Relaxed crystal structures

BC2N (R3m), relaxed in r2SCAN+rVV10:
{"group": "R3m", "cell": {"a": 2.53, "c": 12.569}, "sites": [["B", "3a", 0, 0, 0], ["C", "3a", 0, 0, 0.1294], ["C", "3a", 0, 0, 0.5024], ["N", "3a", 0, 0, 0.6236]]}

B9C2N9 (R3m), relaxed in r2SCAN+rVV10:
{"group": "R3m", "cell": {"a": 2.548, "c": 124.9}, "sites": [["C", "3a", 0, 0, 0.0131], ["C", "3a", 0, 0, 0.3504], ["C", "3a", 0, 0, 0.363], ["C", "3a", 0, 0, 0.7002], ["N", "3a", 0, 0, 0.7126], ["N", "3a", 0, 0, 0.0626], ["N", "3a", 0, 0, 0.4125], ["N", "3a", 0, 0, 0.7625], ["N", "3a", 0, 0, 0.1125], ["N", "3a", 0, 0, 0.4625], ["N", "3a", 0, 0, 0.8125], ["N", "3a", 0, 0, 0.1625], ["N", "3a", 0, 0, 0.5125], ["N", "3a", 0, 0, 0.8625], ["N", "3a", 0, 0, 0.2125], ["N", "3a", 0, 0, 0.5624], ["N", "3a", 0, 0, 0.9124], ["N", "3a", 0, 0, 0.2624], ["N", "3a", 0, 0, 0.6124], ["N", "3a", 0, 0, 0.9624], ["N", "3a", 0, 0, 0.3124], ["N", "3a", 0, 0, 0.6624], ["B", "3a", 0, 0, 0.0501], ["B", "3a", 0, 0, 0.4001], ["B", "3a", 0, 0, 0.7501], ["B", "3a", 0, 0, 0.1001], ["B", "3a", 0, 0, 0.4501], ["B", "3a", 0, 0, 0.8001], ["B", "3a", 0, 0, 0.1501], ["B", "3a", 0, 0, 0.5001], ["B", "3a", 0, 0, 0.85], ["B", "3a", 0, 0, 0.2], ["B", "3a", 0, 0, 0.55], ["B", "3a", 0, 0, 0.9], ["B", "3a", 0, 0, 0.25], ["B", "3a", 0, 0, 0.6], ["B", "3a", 0, 0, 0.95], ["B", "3a", 0, 0, 0.3], ["B", "3a", 0, 0, 0.65], ["B", "3a", 0, 0, -0.0001]]}

B5C6N5 (Cm), relaxed in r2SCAN+rVV10:
{"group": "Cm", "cell": {"a": 7.176, "b": 29.84, "c": 4.3, "beta": 112.71}, "sites": [["C", "2a", 0, 0, 0.001], ["C", "2a", -0.0001, 0, 0.3349], ["C", "4b", 0.0005, 0.0409, 0.502], ["C", "4b", 0.0004, 0.0411, 0.8343], ["C", "4b", 0.0019, 0.0825, 0.0028], ["C", "4b", 0.0018, 0.082, 0.3351], ["C", "4b", 0.0043, 0.123, 0.5015], ["C", "4b", 0.0042, 0.1236, 0.8366], ["C", "4b", 0.0071, 0.1644, 0.0105], ["C", "4b", 0.007, 0.1637, 0.3374], ["B", "4b", 0.0106, 0.2069, 0.5236], ["N", "4b", 0.0104, 0.2057, 0.8595], ["B", "4b", 0.0133, 0.2482, 0.0308], ["N", "4b", 0.0131, 0.2488, 0.3634], ["B", "4b", 0.0153, 0.2908, 0.531], ["N", "4b", 0.0152, 0.29, 0.8646], ["B", "4b", 0.0167, 0.3323, 0.0321], ["N", "4b", 0.0168, 0.3324, 0.3659], ["B", "4b", 0.0156, 0.3744, 0.5318], ["N", "4b", 0.0152, 0.3741, 0.8653], ["B", "4b", 0.0142, 0.4161, 0.031], ["N", "4b", 0.0139, 0.4162, 0.3646], ["B", "4b", 0.013, 0.4581, 0.5303], ["N", "4b", 0.0126, 0.458, 0.8639], ["B", "2a", 0.5125, 0, 0.03], ["N", "2a", 0.5119, 0, 0.3635]]}

B5C6N5 (P-6m2), relaxed in r2SCAN+rVV10:
{"group": "P-6m2", "cell": {"a": 2.483, "c": 26.274}, "sites": [["C", "1a", 0, 0, 0], ["C", "1c", "1/3", "2/3", 0], ["C", "2g", 0, 0, 0.1273], ["C", "2i", "2/3", "1/3", 0.1273], ["B", "2i", "2/3", "1/3", 0.2516], ["N", "2h", "1/3", "2/3", 0.2516], ["N", "2i", "2/3", "1/3", 0.3758], ["B", "2h", "1/3", "2/3", 0.3758], ["B", "1f", "2/3", "1/3", 0.5], ["N", "1d", "1/3", "2/3", 0.5]]}

B5C6N5 (Cm), relaxed in r2SCAN+rVV10:
{"group": "Im", "cell": {"a": 6.695, "b": 2.48, "c": 51.678, "beta": 98.69}, "sites": [["C", "2a", 0, 0, 0], ["C", "2a", 0.4944, 0, 0.5133], ["C", "2a", 0.4851, 0, 0.5407], ["C", "2a", -0.0186, 0, 0.0542], ["C", "2a", -0.0237, 0, 0.0816], ["C", "2a", 0.4748, 0, 0.5951], ["C", "2a", 0.4742, 0, 0.6226], ["C", "2a", -0.025, 0, 0.1362], ["C", "2a", -0.0212, 0, 0.1638], ["C", "2a", 0.4817, 0, 0.6774], ["C", "2a", 0.4893, 0, 0.705], ["C", "2a", -0.0062, 0, 0.2187], ["C", "2a", 0.0039, 0, 0.2464], ["C", "2a", 0.5092, 0, 0.7601], ["C", "2a", 0.5198, 0, 0.7879], ["C", "2a", 0.0246, 0, 0.3016], ["C", "2a", 0.0331, 0, 0.3295], ["C", "2a", 0.5362, 0, 0.8431], ["B", "2a", 0.5384, 0, 0.8728], ["N", "2a", 0.0379, 0, 0.3872], ["B", "2a", 0.0322, 0, 0.4149], ["N", "2a", 0.5288, 0, 0.9291], ["B", "2a", 0.5202, 0, 0.9567], ["N", "2a", 0.0159, 0, 0.4708], ["B", "2a", 0.0078, 0, 0.4987], ["N", "2a", 0.5027, 0, 0.0126], ["B", "2a", 0.4961, 0, 0.0405], ["N", "2a", -0.0077, 0, 0.5544], ["B", "2a", -0.0118, 0, 0.5824], ["N", "2a", 0.4861, 0, 0.0963], ["B", "2a", 0.4858, 0, 0.1243], ["N", "2a", -0.0142, 0, 0.6383], ["B", "2a", -0.0103, 0, 0.6664], ["N", "2a", 0.492, 0, 0.1804], ["B", "2a", 0.4997, 0, 0.2085], ["N", "2a", 0.0038, 0, 0.7226], ["B", "2a", 0.0144, 0, 0.7507], ["N", "2a", 0.5196, 0, 0.2647], ["B", "2a", 0.5311, 0, 0.2928], ["N", "2a", 0.0363, 0, 0.8069], ["B", "2a", 0.0451, 0, 0.8349], ["N", "2a", 0.5477, 0, 0.349], ["B", "2a", 0.5455, 0, 0.3765], ["N", "2a", 0.0433, 0, 0.8907], ["B", "2a", 0.0345, 0, 0.9181], ["N", "2a", 0.5292, 0, 0.4322], ["B", "2a", 0.5178, 0, 0.4594], ["N", "2a", 0.0114, 0, 0.9736]]}
